Relaxed point defects in HgIn2SSe3 (R-3m)

Each is one defect in a periodic cell, named by the atoms that it adds and removes. Nearby atoms may have rearranged, and its site needn't be the most stable one. Unless it was free, the lattice is the bulk crystal's, which may come from another functional.

In in place of one Se atom (Hg8In17S8Se23, charge +3), relaxed in r2SCAN+rVV10:
56
Lattice="-7.9664 -4.5994 6.5196 0 9.1988 6.5196 -7.9664 4.5994 -6.5196" pbc="T T T"
Hg -7.99 4.62 -3.826
In -11.92 2.297 -3.223
Se -5.824 1.194 -1.595
Se -9.798 8.145 -1.614
Se -8.024 11.314 -1.639
Se -13.792 1.247 -1.54
Se -10.062 1.23 -1.549
Se -11.93 4.456 -1.541
Se -3.877 4.457 -1.527
Se -5.967 8.066 -1.521
S -7.915 4.612 -1.311
In -5.969 3.393 -0.049
In -13.924 3.483 0.035
In -9.902 3.461 0.007
In -7.951 6.907 0.009
In -4.015 -0.012 0.095
In -9.912 10.295 0.093
In -3.015 6.008 0.847
S -11.919 2.325 1.299
S -3.875 2.379 1.271
S -7.929 9.196 1.352
Se -7.916 2.454 1.604
Se -9.803 5.669 1.619
Se -6.011 5.721 1.561
Hg -7.998 0.049 2.697
Hg -11.887 6.937 2.682
Hg -4.656 7.462 3.114
In -3.987 11.426 3.208
In -7.931 4.595 3.26
In -15.731 4.465 3.4
Hg -11.906 2.226 3.749
Hg -3.852 2.158 3.787
Hg -8.023 9.203 3.878
Se -5.918 3.628 4.818
Se -2.124 10.133 4.774
Se -7.937 6.755 4.92
Se -9.795 3.428 5.016
S -11.944 6.877 5.203
S -8.009 0.01 5.251
S -4.021 6.872 5.34
In -9.791 -1.592 6.237
In -7.632 2.396 6.321
In -13.996 5.835 6.508
In -9.906 5.778 6.461
In -11.921 9.182 6.541
In -6.016 5.792 6.621
S -7.966 4.545 7.82
Se -11.997 4.733 8.006
Se -7.986 -2.12 8.115
Se -6.169 1.112 8.139
Se -3.992 4.741 8.132
Se -10.067 7.933 8.132
Se -13.816 8.016 8.135
Se -2.097 7.969 8.13
Se -5.873 8.002 8.208
Hg -7.711 4.509 10.321

In in place of one Se atom (Hg8In17S8Se23, charge +5), loosely relaxed in r2SCAN+rVV10:
56
Lattice="-7.9664 -4.5994 6.5196 0 9.1988 6.5196 -7.9664 4.5994 -6.5196" pbc="T T T"
Hg -8.006 4.566 -3.815
In -11.924 2.288 -3.236
Se -13.79 1.226 -1.565
Se -10.015 1.244 -1.586
Se -5.806 1.169 -1.617
Se -11.909 4.458 -1.565
Se -9.797 8.173 -1.646
Se -7.993 11.337 -1.624
Se -3.889 4.5 -1.348
S -7.84 4.612 -1.298
In -9.833 3.502 -0.059
In -6.003 3.279 0.019
In -7.958 6.922 -0.045
In -3.987 -0.006 0.121
In -9.871 10.284 0.108
S -11.919 2.368 1.147
S -3.876 2.37 1.281
S -7.868 9.177 1.317
Se -5.845 5.799 1.494
Se -13.757 -1.149 1.634
Se -9.773 5.688 1.602
Se -5.873 -1.188 1.685
Se -7.955 2.453 1.655
Hg -7.975 -0.012 2.733
Hg -11.891 6.955 2.718
In -7.964 4.621 3.243
In -11.935 -2.278 3.281
Hg -12.3 1.6 3.329
In -15.81 4.562 3.33
Hg -4.729 7.452 3.267
Hg -3.883 2.175 3.81
Hg -8.02 9.182 3.838
Se -5.976 3.652 4.788
Se -2.129 10.187 4.792
Se -13.916 3.424 4.872
Se -7.931 6.737 4.908
Se -9.898 3.315 5.148
S -11.916 6.809 5.23
S -8.041 0.009 5.278
S -3.992 6.865 5.43
In -7.644 2.396 6.349
In -9.74 -1.604 6.352
In -12.025 2.433 6.437
In -11.87 9.174 6.444
In -5.988 -1.106 6.476
In -9.855 5.765 6.51
In -13.991 5.891 6.534
In -6.002 5.779 6.656
S -7.954 4.55 7.84
Se -11.992 4.632 8.025
Se -6.148 1.103 8.122
Se -3.961 4.718 8.133
Se -10.083 7.944 8.143
Se -2.075 7.951 8.14
Se -7.927 -2.14 8.165
Hg -7.743 4.556 10.329

In in place of one Se atom (Hg8In17S8Se23, charge -1), relaxed in r2SCAN+rVV10:
56
Lattice="-7.9664 -4.5994 6.5196 0 9.1988 6.5196 -7.9664 4.5994 -6.5196" pbc="T T T"
Hg -8.02 4.364 -3.736
In -7.722 9.003 -3.043
Se -4.522 4.855 -1.823
Se -7.979 11.36 -1.664
Se -5.919 1.322 -1.587
Se -2.145 1.308 -1.553
Se -11.918 4.417 -1.637
S -8.125 4.602 -1.276
Se -6.052 8.011 -1.3
In -13.845 3.319 -0.037
In -10.008 3.338 -0.022
In -6.044 3.585 0.014
In -8.08 6.917 0.127
In -6.044 10.315 0.135
In -1.751 3.255 0.196
S -11.937 2.19 1.282
S -4.094 2.272 1.273
S -8.096 9.249 1.386
Se -8.02 2.421 1.613
Se -9.951 5.656 1.602
Se -15.765 2.331 1.729
Se -6.163 5.733 1.695
Se -4.056 9.427 1.806
Hg -3.467 6.741 2.559
Hg -7.9 -0.011 2.654
Hg -11.982 7.048 2.791
In -7.984 4.586 3.226
In -11.966 -2.069 3.334
Hg -11.877 3.878 3.402
Hg -3.885 2.172 3.734
Hg -7.895 9.109 3.892
Se -5.95 3.598 4.818
Se -1.908 3.575 4.836
Se -13.788 10.331 4.876
Se -10.062 10.35 4.854
Se -8.123 6.651 4.977
S -7.7 -0.058 5.131
S -4.002 6.937 5.085
Se -9.813 3.228 5.197
S -11.958 6.808 5.287
In -7.573 2.263 6.349
In -2.02 5.827 6.418
In -4.086 9.22 6.435
In -6.028 5.757 6.466
In -11.889 9.137 6.474
In -10.873 1.133 6.643
In -10.007 5.589 6.742
S -7.929 4.504 7.894
Se -4.003 4.722 8.012
Se -5.857 7.921 8.04
Se -2.172 8.012 8.03
Se -13.873 8.006 8.078
Se -10.035 7.976 8.14
Se -6.144 1.009 8.168
In -3.966 6.852 9.724
Hg -8.019 4.712 10.381

In in place of one Se atom (Hg8In17S8Se23, charge -3), loosely relaxed in r2SCAN+rVV10:
56
Lattice="-7.9664 -4.5994 6.5196 0 9.1988 6.5196 -7.9664 4.5994 -6.5196" pbc="T T T"
Hg -7.949 4.644 -3.847
In -4.064 2.362 -3.247
Se -11.936 4.417 -1.653
Se -4.173 4.543 -1.684
Se -10.031 1.175 -1.617
Se -5.923 1.26 -1.564
Se -6.087 8.173 -1.57
Se -2.232 1.247 -1.539
Se -7.947 11.514 -1.517
S -8.041 4.591 -1.335
In -13.918 3.296 -0.086
In -8.049 6.916 -0.06
In -10.001 3.425 -0.035
In -2.105 3.423 0.019
In -6.003 3.538 0.042
In -4.118 -0.017 0.056
In -6.064 10.379 0.065
S -11.914 2.223 1.282
S -8.07 9.207 1.281
S -4.198 2.194 1.389
Se -13.602 5.635 1.399
Se -15.807 2.399 1.584
Se -8.024 2.468 1.58
Se -9.849 5.675 1.574
Se -6.161 5.771 1.578
Se -4.112 9.367 1.662
Hg -7.972 0.079 2.653
Hg -3.769 6.885 2.701
Hg -11.763 7.038 2.804
In -15.511 4.803 3.112
In -11.857 11.479 3.199
In -7.997 4.641 3.253
Hg -11.916 2.44 3.79
Hg -7.887 9.12 3.798
Hg -3.957 2.319 3.931
Se -1.819 3.608 4.742
Se -6.119 3.551 4.918
Se -13.703 10.314 4.864
Se -9.823 3.44 4.982
Se -8.076 6.744 4.983
S -7.869 -0.137 5.115
S -11.948 6.825 5.249
S -4.153 6.929 5.26
In -2.061 5.778 6.362
In -7.75 2.135 6.545
In -11.858 9.128 6.516
In -10.021 5.606 6.616
In -6.085 5.741 6.58
S -7.987 4.555 7.924
Se -3.967 4.724 8.046
Se -2.101 7.985 8.043
Se -10.057 7.925 8.138
Se -13.836 8.002 8.081
In -9.786 0.966 8.187
Se -5.913 7.919 8.16
Hg -8.021 4.804 10.433

In in place of one Se atom (Hg8In17S8Se23, charge +4, atomic moments summing to 0.7 μB), relaxed in r2SCAN+rVV10:
56
Lattice="-7.9664 -4.5994 6.5196 0 9.1988 6.5196 -7.9664 4.5994 -6.5196" pbc="T T T"
Hg -8.006 4.576 -3.832
In -11.926 2.287 -3.238
In -3.982 2.293 -3.249
Se -13.799 1.232 -1.567
Se -10.032 1.243 -1.583
Se -5.821 1.175 -1.592
Se -11.91 4.463 -1.572
Se -5.897 8.001 -1.554
Se -9.775 8.17 -1.647
Se -7.974 11.324 -1.616
Se -3.89 4.441 -1.403
S -7.854 4.618 -1.312
In -9.84 3.507 -0.056
In -6.006 3.303 0.024
In -7.964 6.916 -0.017
In -3.993 -0.003 0.107
In -9.88 10.288 0.095
S -11.923 2.376 1.152
S -3.872 2.37 1.286
S -7.885 9.188 1.331
Se -13.777 -1.148 1.627
Se -7.962 2.448 1.641
Se -9.814 5.688 1.591
Se -6.004 5.736 1.568
Se -5.87 -1.19 1.687
Hg -7.994 -0.004 2.698
Hg -11.909 6.937 2.686
Hg -4.796 7.427 3.22
In -7.969 4.629 3.251
Hg -12.193 1.665 3.376
In -15.723 4.518 3.382
Hg -3.874 2.192 3.816
Hg -8.024 9.183 3.85
Se -5.948 3.65 4.806
Se -2.115 10.186 4.806
Se -7.933 6.758 4.934
Se -9.84 3.384 5.018
S -11.93 6.831 5.208
S -8.037 0.014 5.258
S -3.989 6.879 5.392
In -9.748 -1.587 6.345
In -7.666 2.412 6.308
In -5.99 -1.092 6.472
In -9.881 5.756 6.482
In -13.97 5.867 6.546
In -11.889 9.172 6.458
In -11.864 2.323 6.564
In -5.996 5.789 6.641
S -7.962 4.548 7.828
Se -6.172 1.116 8.11
Se -11.987 4.699 8.082
Se -3.965 4.726 8.129
Se -10.085 7.939 8.128
Se -2.083 7.954 8.132
Se -7.925 -2.13 8.158
Hg -7.74 4.53 10.315

In in place of one Se atom (Hg8In17S8Se23, charge -2, atomic moments summing to 0.6 μB), loosely relaxed in r2SCAN+rVV10:
56
Lattice="-7.9664 -4.5994 6.5196 0 9.1988 6.5196 -7.9664 4.5994 -6.5196" pbc="T T T"
Hg -7.974 4.592 -3.819
In -4.069 2.353 -3.255
Se -9.81 8.172 -1.707
Se -10.034 1.186 -1.622
Se -2.214 1.228 -1.559
Se -5.923 1.277 -1.564
Se -11.908 4.416 -1.647
Se -4.11 4.517 -1.645
Se -7.981 11.429 -1.629
Se -6.066 8.115 -1.518
S -8 4.612 -1.319
In -13.892 3.343 -0.086
In -9.96 3.429 -0.04
In -1.994 3.393 -0.002
In -8.04 6.919 0.002
In -6.06 10.4 0.027
In -4.115 0.012 0.066
In -5.98 3.548 0.062
S -11.901 2.243 1.273
S -8.052 9.236 1.291
S -4.118 2.248 1.382
Se -13.718 5.582 1.523
Se -15.802 2.349 1.563
Se -8.006 2.464 1.584
Se -9.866 5.675 1.561
Se -6.175 5.753 1.627
Se -4.121 9.383 1.644
Hg -7.994 0.062 2.632
Hg -3.778 6.877 2.695
Hg -11.807 7.027 2.764
In -15.601 4.585 3.175
In -11.864 11.466 3.201
In -8.032 4.629 3.264
Hg -11.916 2.38 3.769
Hg -7.882 9.122 3.8
Hg -3.995 2.306 3.925
Se -9.871 3.492 4.942
Se -6.127 3.559 4.938
Se -13.71 10.336 4.872
Se -8.066 6.754 4.967
S -7.842 -0.133 5.101
S -11.955 6.854 5.223
S -4.131 6.957 5.263
In -2.056 5.792 6.38
In -7.771 2.181 6.55
In -11.869 9.143 6.507
In -10.031 5.64 6.601
In -6.074 5.787 6.573
S -7.983 4.652 7.919
Se -3.978 4.732 8.045
Se -2.101 7.988 8.045
In -9.772 1.041 8.077
Se -10.08 7.937 8.136
Se -13.851 8.01 8.068
Se -5.892 7.951 8.171
Hg -8.006 4.772 10.426

In in place of one Hg atom (Hg7In17S8Se24, charge +1), loosely relaxed in r2SCAN+rVV10:
56
Lattice="-7.9664 -4.5994 6.5196 0 9.1988 6.5196 -7.9664 4.5994 -6.5196" pbc="T T T"
In -7.965 4.593 -3.93
In -11.973 2.289 -3.229
In -3.956 2.289 -3.231
In -7.965 9.223 -3.239
Se -13.831 1.216 -1.566
Se -10.07 1.225 -1.597
Se -5.859 1.231 -1.598
Se -2.1 1.214 -1.566
Se -11.949 4.456 -1.582
Se -3.98 4.456 -1.583
Se -9.838 8.117 -1.597
Se -6.094 8.114 -1.595
Se -7.966 11.363 -1.561
S -7.965 4.595 -1.439
In -11.928 0.015 -0.013
In -4.005 0.016 -0.012
In -9.967 3.44 -0.005
In -5.959 3.447 -0.003
In -13.926 3.455 0
In -2.001 3.454 -0.002
In -7.968 6.91 -0.01
In -9.955 10.324 -0.01
In -5.977 10.321 -0.01
S -11.948 2.304 1.332
S -3.979 2.306 1.332
S -7.965 9.207 1.329
Se -7.964 2.453 1.559
Se -9.828 5.669 1.564
Se -6.104 5.673 1.567
Hg -7.966 0.039 2.661
Hg -11.938 6.933 2.663
Hg -3.988 6.931 2.665
In -7.965 4.6 3.255
Hg -11.926 2.275 3.856
Hg -4.006 2.273 3.856
Hg -7.961 9.14 3.852
Se -9.833 3.526 4.93
Se -6.098 3.525 4.932
Se -7.967 6.749 4.943
S -7.964 -0.024 5.197
S -11.966 6.9 5.2
S -3.967 6.902 5.201
In -7.965 2.295 6.517
In -9.964 5.75 6.519
In -5.969 5.751 6.519
S -7.965 4.609 7.844
Se -7.964 -2.203 8.137
Se -9.83 1.068 8.112
Se -6.099 1.067 8.114
Se -11.958 4.756 8.109
Se -3.973 4.758 8.109
Se -13.85 7.995 8.136
Se -10.094 7.976 8.112
Se -5.836 7.977 8.113
Se -2.082 7.996 8.138
Hg -7.965 4.561 10.352

One Hg vacancy (Hg15In32S16Se48, charge -2), relaxed in r2SCAN+rVV10:
111
Lattice="-7.9664 -13.7982 0 -15.9328 0 0 -7.9664 -4.5994 -13.0392" pbc="T T T"
In -17.834 -15.012 -12.997
In -14.023 -15.005 -13.004
In -21.918 -7.931 -12.992
In -9.955 -7.948 -13.004
In -20.013 -4.648 -12.992
In -11.861 -4.65 -12.998
S -27.878 -16.097 -11.738
S -19.912 -16.1 -11.738
S -23.898 -9.193 -11.738
S -15.933 -9.199 -11.706
Se -23.898 -15.954 -11.481
Se -25.764 -12.715 -11.484
Se -22.028 -12.713 -11.48
Se -17.798 -12.729 -11.472
Se -14.065 -12.723 -11.468
Se -11.948 -9.055 -11.469
Se -19.926 -9.049 -11.467
Se -18.052 -5.814 -11.467
Se -13.817 -5.818 -11.472
Se -15.922 -16.087 -11.447
Se -9.973 -5.767 -11.447
Se -21.904 -5.749 -11.436
Hg -19.885 -11.494 -10.393
Hg -11.953 -11.499 -10.393
Hg -15.922 -4.614 -10.387
In -15.932 -13.919 -9.857
In -20.018 -6.835 -9.859
In -11.857 -6.841 -9.86
In -23.899 -13.795 -9.806
Hg -27.918 -16.103 -9.234
Hg -19.914 -16.103 -9.233
Hg -23.914 -9.162 -9.233
Hg -15.951 -9.191 -9.155
Se -15.929 -11.678 -8.167
Se -13.785 -7.957 -8.166
Se -18.087 -7.95 -8.163
Se -25.774 -14.881 -8.134
Se -22.027 -14.877 -8.13
Se -17.809 -14.886 -8.121
Se -14.06 -14.881 -8.115
Se -23.897 -11.627 -8.135
Se -21.792 -7.98 -8.123
Se -10.078 -7.974 -8.121
Se -19.913 -4.728 -8.118
Se -11.947 -4.731 -8.122
S -7.961 -4.6 -7.963
S -19.911 -11.492 -7.869
S -11.957 -11.491 -7.869
S -15.934 -4.601 -7.865
In -9.865 -5.692 -6.612
In -6.062 -5.695 -6.609
In -7.967 -2.406 -6.606
In -23.899 -16.099 -6.545
In -17.903 -12.652 -6.548
In -13.958 -12.651 -6.544
In -25.893 -12.644 -6.548
In -21.904 -12.643 -6.547
In -19.911 -9.175 -6.546
In -11.953 -9.175 -6.545
In -17.936 -5.758 -6.541
In -13.925 -5.76 -6.543
S -23.896 -13.795 -5.22
S -15.929 -13.838 -5.229
S -19.947 -6.876 -5.228
S -11.911 -6.876 -5.229
Se -19.912 -13.651 -4.959
Se -11.951 -13.651 -4.957
Se -21.775 -10.418 -4.962
Se -18.043 -10.412 -4.96
Se -13.819 -10.414 -4.964
Se -10.085 -10.415 -4.958
Se -15.932 -6.757 -4.956
Se -17.795 -3.522 -4.958
Se -14.066 -3.52 -4.956
Se -7.967 -6.762 -4.945
Se -9.838 -3.518 -4.943
Se -6.092 -3.516 -4.94
Hg -15.919 -9.204 -3.867
Hg -7.951 -9.195 -3.865
Hg -11.934 -2.303 -3.864
Hg -3.975 -2.307 -3.867
In -19.904 -11.491 -3.268
In -11.961 -11.489 -3.269
In -15.931 -4.605 -3.265
In -7.968 -4.6 -3.266
Hg -23.914 -13.788 -2.696
Hg -15.951 -13.741 -2.71
Hg -19.888 -6.912 -2.712
Hg -12.016 -6.914 -2.712
Se -21.784 -12.582 -1.628
Se -18.081 -12.604 -1.574
Se -13.791 -12.607 -1.582
Se -10.087 -12.579 -1.622
Se -19.951 -9.345 -1.583
Se -11.908 -9.346 -1.583
Se -9.852 -5.688 -1.602
Se -6.088 -5.685 -1.599
Se -17.813 -5.64 -1.582
Se -14.055 -5.629 -1.574
Se -15.933 -2.435 -1.624
Se -7.967 -2.425 -1.602
S -15.934 -9.191 -1.354
S -7.969 -9.19 -1.357
S -11.947 -2.301 -1.353
S -3.997 -2.304 -1.358
In -17.934 -10.35 -0.035
In -13.927 -10.35 -0.036
In -15.93 -6.879 -0.033
In -7.969 -6.893 -0.013
In -9.956 -3.452 -0.013
In -5.982 -3.453 -0.013
